Relaxed structures: Fm-3m SrO(100) on R-3c CaCO3(10-14)

6 cells of SrO(100) on 2 of CaCO3(10-14), with [001] along [1-210]; the film is strained by +4.2% and −2.8% in the plane and +0.0% along its normal. The learned potential PET-MAD placed the film on the substrate, for up to three pairs of terminations. DFT then relaxed up to 6 Å on each side of the interface, with the rest of the substrate held and the rest of the film rigid, and the same atoms of each slab alone.

The interface (24 C, 24 Ca, 114 O and 42 Sr atoms), relaxed in r2SCAN+rVV10:
204
Lattice="5.0064 0 0 0 16.0887 0 0 0 48" pbc="T T F"
O 4.182 1.812 6.973
O 0.812 5.827 6.98
O 4.182 9.857 6.973
O 0.812 13.871 6.98
O 1.251 2.42 7.552
C 4.97 2.534 7.648
O 3.743 6.442 7.553
C 0.024 6.555 7.649
O 1.251 10.464 7.552
C 4.97 10.579 7.648
O 3.743 14.487 7.553
C 0.024 14.6 7.649
Ca 2.519 0.426 7.727
Ca 2.481 4.445 7.729
Ca 2.519 8.471 7.727
Ca 2.481 12.489 7.729
O 0.503 7.471 8.445
O 0.503 15.515 8.445
O 4.492 3.443 8.452
O 4.492 11.488 8.452
O 3.112 0.83 9.923
O 1.89 4.855 9.922
O 3.112 8.874 9.923
O 1.89 12.899 9.922
C 2.493 1.647 10.702
O 1.21 1.677 10.71
Ca 4.998 3.685 10.699
C 2.508 5.67 10.703
O 3.791 5.7 10.712
Ca 0.004 7.705 10.698
O 1.21 9.722 10.71
C 2.493 9.692 10.702
Ca 4.998 11.729 10.699
C 2.508 13.714 10.703
O 3.791 13.744 10.712
Ca 0.004 15.749 10.698
O 3.162 2.425 11.474
O 1.838 6.445 11.476
O 3.162 10.469 11.474
O 1.838 14.49 11.476
O 0.645 3.927 12.947
O 4.361 7.949 12.947
O 0.645 11.971 12.947
O 4.361 15.993 12.947
C 0 0.708 13.724
O 1.291 0.708 13.724
Ca 2.503 2.719 13.724
C 0 4.73 13.724
O 3.716 4.73 13.724
Ca 2.503 6.741 13.724
C 0 8.752 13.724
O 1.291 8.752 13.724
Ca 2.503 10.764 13.724
C 0 12.775 13.724
O 3.716 12.775 13.724
Ca 2.503 14.786 13.724
O 4.361 1.512 14.501
O 0.645 5.534 14.501
O 4.361 9.556 14.501
O 0.645 13.578 14.501
O 1.858 3.021 15.962
O 3.149 7.043 15.962
O 1.858 11.065 15.962
O 3.149 15.087 15.962
Ca 0 1.813 16.739
C 2.503 3.824 16.739
O 3.794 3.824 16.739
Ca 0 5.835 16.739
O 1.212 7.846 16.739
C 2.503 7.846 16.739
Ca 0 9.857 16.739
C 2.503 11.868 16.739
O 3.794 11.868 16.739
Ca 0 13.879 16.739
O 1.212 15.89 16.739
C 2.503 15.89 16.739
O 3.149 0.605 17.517
O 1.858 4.627 17.517
O 3.149 8.649 17.517
O 1.858 12.672 17.517
O 0.683 10.119 18.864
O 4.335 14.352 18.872
O 0.582 2.073 19.09
O 4.284 6.178 19.051
C 0.018 10.984 19.515
Ca 2.621 13.001 19.62
Ca 2.483 8.824 19.742
C 4.963 6.933 19.846
O 3.767 10.821 19.782
O 1.279 14.917 19.811
C 4.998 14.967 19.786
Ca 2.485 0.832 19.884
O 3.669 2.845 19.937
C 4.963 2.87 19.884
Ca 2.487 4.889 19.918
O 1.245 6.858 19.854
O 0.567 12.04 19.985
O 0.591 3.697 20.632
O 4.372 7.771 20.617
O 4.355 15.629 20.676
O 1.452 9.783 21.598
O 2.87 12.796 21.89
Ca 4.772 11.588 22.061
O 1.854 1.017 22.192
O 2.937 5.483 22.257
C 2.198 13.612 22.631
C 2.019 10.146 22.7
C 2.605 1.834 22.844
C 2.154 6.331 22.818
O 0.923 13.412 22.781
O 3.284 10.068 22.883
O 3.87 1.571 23.035
Ca 4.881 3.848 22.971
Ca 4.872 8.255 22.97
Ca 5 15.551 22.968
O 0.905 6.03 23.056
O 2.55 7.519 23.114
O 2.753 14.615 23.162
O 2.145 2.955 23.255
O 1.229 10.539 23.63
O 4.908 3.84 25.31
O 4.93 8.718 25.346
O 0.019 14.926 25.353
Sr 2.471 8.969 25.476
Sr 0.117 12.171 25.494
Sr 2.43 3.837 25.626
Sr 4.943 1.333 25.69
Sr 4.993 6.335 25.702
Sr 2.522 14.789 25.664
O 2.637 12.288 25.766
O 2.434 1.254 25.872
O 2.49 6.357 25.871
O 2.488 9.227 28.069
Sr 4.993 9.216 28.077
O 0.045 11.939 28.052
Sr 2.54 11.927 28.118
Sr 2.471 1.223 28.249
O 4.971 1.248 28.211
O 2.469 3.86 28.216
Sr 2.489 6.545 28.231
O 4.995 6.502 28.23
Sr 5.005 14.644 28.185
O 2.5 14.661 28.23
Sr 4.974 3.878 28.252
O 2.493 1.202 30.753
Sr 4.996 1.202 30.753
Sr 2.493 3.884 30.753
O 4.996 3.884 30.753
O 2.493 6.565 30.753
Sr 4.996 6.565 30.753
Sr 2.493 9.247 30.753
O 4.996 9.247 30.753
O 2.493 11.928 30.753
Sr 4.996 11.928 30.753
Sr 2.493 14.61 30.753
O 4.996 14.61 30.753
Sr 2.493 1.202 33.328
O 4.996 1.202 33.328
O 2.493 3.884 33.328
Sr 4.996 3.884 33.328
Sr 2.493 6.565 33.328
O 4.996 6.565 33.328
O 2.493 9.247 33.328
Sr 4.996 9.247 33.328
Sr 2.493 11.928 33.328
O 4.996 11.928 33.328
O 2.493 14.61 33.328
Sr 4.996 14.61 33.328
O 2.493 1.202 35.901
Sr 4.996 1.202 35.901
Sr 2.493 3.884 35.901
O 4.996 3.884 35.901
O 2.493 6.565 35.901
Sr 4.996 6.565 35.901
Sr 2.493 9.247 35.901
O 4.996 9.247 35.901
O 2.493 11.928 35.901
Sr 4.996 11.928 35.901
Sr 2.493 14.61 35.901
O 4.996 14.61 35.901
Sr 2.492 1.206 38.476
O 4.995 1.197 38.477
O 2.491 3.879 38.477
Sr 4.995 3.888 38.476
Sr 2.492 6.569 38.476
O 4.995 6.56 38.477
O 2.491 9.242 38.477
Sr 4.995 9.25 38.476
Sr 2.492 11.932 38.476
O 4.995 11.923 38.477
O 2.491 14.604 38.477
Sr 4.995 14.613 38.476
O 2.491 1.19 40.951
Sr 4.995 1.201 41.019
Sr 2.491 3.883 41.019
O 4.994 3.872 40.951
O 2.491 6.553 40.951
Sr 4.995 6.564 41.019
Sr 2.491 9.246 41.019
O 4.994 9.235 40.951
O 2.491 11.916 40.951
Sr 4.995 11.927 41.019
Sr 2.491 14.609 41.019
O 4.994 14.598 40.951

The strained slab of Fm-3m SrO(100) alone (42 O and 42 Sr atoms), relaxed in r2SCAN+rVV10:
84
Lattice="5.0064 0 0 0 16.0887 0 0 0 28.8" pbc="T T F"
Sr 4.993 1.21 6.723
Sr 2.49 3.891 6.724
Sr 4.993 6.572 6.724
Sr 2.49 9.255 6.724
Sr 4.993 11.936 6.725
Sr 2.49 14.615 6.724
O 2.49 1.192 6.782
O 4.993 3.873 6.782
O 2.49 6.554 6.782
O 4.993 9.237 6.782
O 2.49 11.919 6.782
O 4.993 14.598 6.782
O 4.993 1.205 9.236
O 2.49 3.886 9.236
O 4.993 6.568 9.236
O 2.49 9.249 9.237
O 4.993 11.931 9.237
O 2.49 14.612 9.237
Sr 2.49 1.204 9.262
Sr 4.993 3.886 9.262
Sr 2.49 6.567 9.262
Sr 4.993 9.248 9.262
Sr 2.49 11.931 9.263
Sr 4.993 14.612 9.262
O 2.49 1.206 11.827
Sr 4.994 1.206 11.827
Sr 2.49 3.887 11.827
O 4.994 3.887 11.827
O 2.49 6.569 11.827
Sr 4.994 6.569 11.827
Sr 2.49 9.25 11.827
O 4.994 9.25 11.827
O 2.49 11.932 11.827
Sr 4.994 11.932 11.827
Sr 2.49 14.613 11.827
O 4.994 14.613 11.827
Sr 2.49 1.206 14.401
O 4.994 1.206 14.401
O 2.49 3.887 14.401
Sr 4.994 3.887 14.401
Sr 2.49 6.569 14.401
O 4.994 6.569 14.401
O 2.49 9.25 14.401
Sr 4.994 9.25 14.401
Sr 2.49 11.932 14.401
O 4.994 11.932 14.401
O 2.49 14.613 14.401
Sr 4.994 14.613 14.401
O 2.49 1.206 16.975
Sr 4.994 1.206 16.975
Sr 2.49 3.887 16.975
O 4.994 3.887 16.975
O 2.49 6.569 16.975
Sr 4.994 6.569 16.975
Sr 2.49 9.25 16.975
O 4.994 9.25 16.975
O 2.49 11.932 16.975
Sr 4.994 11.932 16.975
Sr 2.49 14.613 16.975
O 4.994 14.613 16.975
Sr 2.49 1.209 19.549
Sr 4.993 3.891 19.549
Sr 2.49 6.572 19.549
Sr 4.993 9.254 19.549
Sr 2.49 11.935 19.549
Sr 4.993 14.617 19.549
O 4.992 1.201 19.551
O 2.489 3.882 19.551
O 4.992 6.564 19.551
O 2.489 9.245 19.551
O 4.992 11.926 19.551
O 2.489 14.608 19.551
O 2.489 1.194 22.024
O 4.992 3.875 22.024
O 2.489 6.557 22.024
O 4.992 9.238 22.024
O 2.489 11.92 22.024
O 4.992 14.601 22.024
Sr 4.992 1.205 22.093
Sr 2.489 3.886 22.093
Sr 4.992 6.568 22.093
Sr 2.489 9.249 22.093
Sr 4.992 11.931 22.093
Sr 2.489 14.612 22.093
